Relaxed crystal structures

CrSn15Te16 (Im-3m), relaxed in r2SCAN+rVV10:
{"group": "Im-3m", "cell": {"a": 12.583}, "sites": [["Cr", "2a", 0, 0, 0], ["Sn", "6b", 0, 0.5, 0.5], ["Sn", "24h", 0, 0.2491, 0.2491], ["Te", "8c", 0.25, 0.25, 0.25], ["Te", "12d", 0.25, 0, 0.5], ["Te", "12e", 0.2377, 0, 0]]}

Sn15VTe16 (Im-3m), relaxed in r2SCAN+rVV10:
{"group": "Im-3m", "cell": {"a": 12.587}, "sites": [["Sn", "6b", 0, 0.5, 0.5], ["Sn", "24h", 0, 0.249, 0.249], ["V", "2a", 0, 0, 0], ["Te", "8c", 0.25, 0.25, 0.25], ["Te", "12d", 0.25, 0, 0.5], ["Te", "12e", 0.236, 0, 0]]}

CoSn15Te16 (P1), relaxed in r2SCAN+rVV10:
{"group": "P1", "cell": {"a": 17.806, "b": 21.752, "c": 10.919, "alpha": 109.45, "beta": 89.71, "gamma": 35.54}, "sites": [["Co", "1a", 0.2047, 0.7915, 0.7802], ["Co", "1a", 0.2269, 0.2647, 0.7175], ["Sn", "1a", 0, 0.63, 0.0004], ["Sn", "1a", 0.0019, 0.5041, 0.246], ["Sn", "1a", 0.0016, 0.7557, 0.7494], ["Sn", "1a", 0.2464, 0.0063, 0.247], ["Sn", "1a", 0.2456, 0.8836, 0.5056], ["Sn", "1a", 0.2469, 0.634, 0.0033], ["Sn", "1a", 0.248, 0.5064, 0.2491], ["Sn", "1a", 0.2488, 0.3815, 0.5031], ["Sn", "1a", 0.2503, 0.1319, 0.9978], ["Sn", "1a", 0.4945, 0.3879, 0.5068], ["Sn", "1a", 0.4941, 0.511, 0.2595], ["Sn", "1a", 0.496, 0.2576, 0.7527], ["Sn", "1a", 0.4961, 0.6336, 0.0008], ["Sn", "1a", 0.4974, 0.7573, 0.7525], ["Sn", "1a", 0.4975, 0.8834, 0.5019], ["Sn", "1a", 0.4987, 0.0073, 0.2527], ["Sn", "1a", 0.4986, 0.1326, 0.003], ["Sn", "1a", 0.7406, 0.5119, 0.259], ["Sn", "1a", 0.7424, 0.2634, 0.7543], ["Sn", "1a", 0.7443, 0.8851, 0.5046], ["Sn", "1a", 0.7453, 0.7604, 0.7507], ["Sn", "1a", 0.748, 0.1338, 0.0015], ["Sn", "1a", 0.748, 0.3828, 0.5023], ["Sn", "1a", 0.7517, 0.6295, 0.0004], ["Sn", "1a", 0.7547, 0.005, 0.2451], ["Sn", "1a", 0.9973, 0.0081, 0.2538], ["Sn", "1a", 0.9973, 0.1323, 0.0005], ["Sn", "1a", 0.9976, 0.3833, 0.5012], ["Sn", "1a", 0.9992, 0.2581, 0.7545], ["Sn", "1a", 0.9993, 0.8825, 0.5054], ["Te", "1a", 0.0056, 0.7528, 0.2544], ["Te", "1a", 0.0083, 0.1257, 0.5029], ["Te", "1a", 0.0081, 0.6254, 0.5035], ["Te", "1a", 0.0085, 0.25, 0.25], ["Te", "1a", 0.0118, 0.8746, 0.9992], ["Te", "1a", 0.0193, 0.989, 0.7554], ["Te", "1a", 0.0195, 0.4885, 0.7507], ["Te", "1a", 0.0495, 0.3541, 0.9614], ["Te", "1a", 0.2574, 0.0011, 0.7532], ["Te", "1a", 0.2574, 0.1274, 0.5048], ["Te", "1a", 0.2575, 0.501, 0.7531], ["Te", "1a", 0.2567, 0.6458, 0.5433], ["Te", "1a", 0.2569, 0.7514, 0.2541], ["Te", "1a", 0.2566, 0.8617, 0.9741], ["Te", "1a", 0.2581, 0.2505, 0.2525], ["Te", "1a", 0.2578, 0.379, 0.0091], ["Te", "1a", 0.4708, 0.1437, 0.5397], ["Te", "1a", 0.5057, 0.5032, 0.7542], ["Te", "1a", 0.5062, 0.7521, 0.2528], ["Te", "1a", 0.5074, 0.2524, 0.2552], ["Te", "1a", 0.5068, 0.3772, 0.0044], ["Te", "1a", 0.5078, 0.8753, 0.0035], ["Te", "1a", 0.5095, 0.9993, 0.7529], ["Te", "1a", 0.5099, 0.6252, 0.5009], ["Te", "1a", 0.7571, 0.2514, 0.2537], ["Te", "1a", 0.7575, 0.3758, 0.003], ["Te", "1a", 0.7576, 0.0009, 0.7529], ["Te", "1a", 0.7577, 0.1255, 0.5033], ["Te", "1a", 0.7575, 0.501, 0.7533], ["Te", "1a", 0.7583, 0.6255, 0.5012], ["Te", "1a", 0.7581, 0.7504, 0.2524], ["Te", "1a", 0.7593, 0.8751, 0.0029]]}

MnSn15Te16 (Im-3m), relaxed in r2SCAN+rVV10:
{"group": "Im-3m", "cell": {"a": 12.598}, "sites": [["Mn", "2a", 0, 0, 0], ["Sn", "6b", 0, 0.5, 0.5], ["Sn", "24h", 0, 0.2491, 0.2491], ["Te", "8c", 0.25, 0.25, 0.25], ["Te", "12d", 0.25, 0, 0.5], ["Te", "12e", 0.2387, 0, 0]]}

CuSn15Te16 (R3m), relaxed in r2SCAN+rVV10:
{"group": "R3m", "cell": {"a": 17.694, "c": 11.154}, "sites": [["Cu", "3a", 0, 0, 0], ["Sn", "9b", 0.0828, 0.9172, 0.5618], ["Sn", "9b", 0.1687, 0.8313, 0.2308], ["Sn", "9b", 0.2498, 0.7502, 0.8936], ["Sn", "18c", 0.0003, 0.2478, 0.8946], ["Te", "3a", 0, 0, 0.3803], ["Te", "9b", 0.0816, 0.9184, 0.0421], ["Te", "9b", 0.1668, 0.8332, 0.713], ["Te", "9b", 0.2507, 0.7493, 0.3804], ["Te", "18c", 0.0832, 0.4156, 0.0465]]}
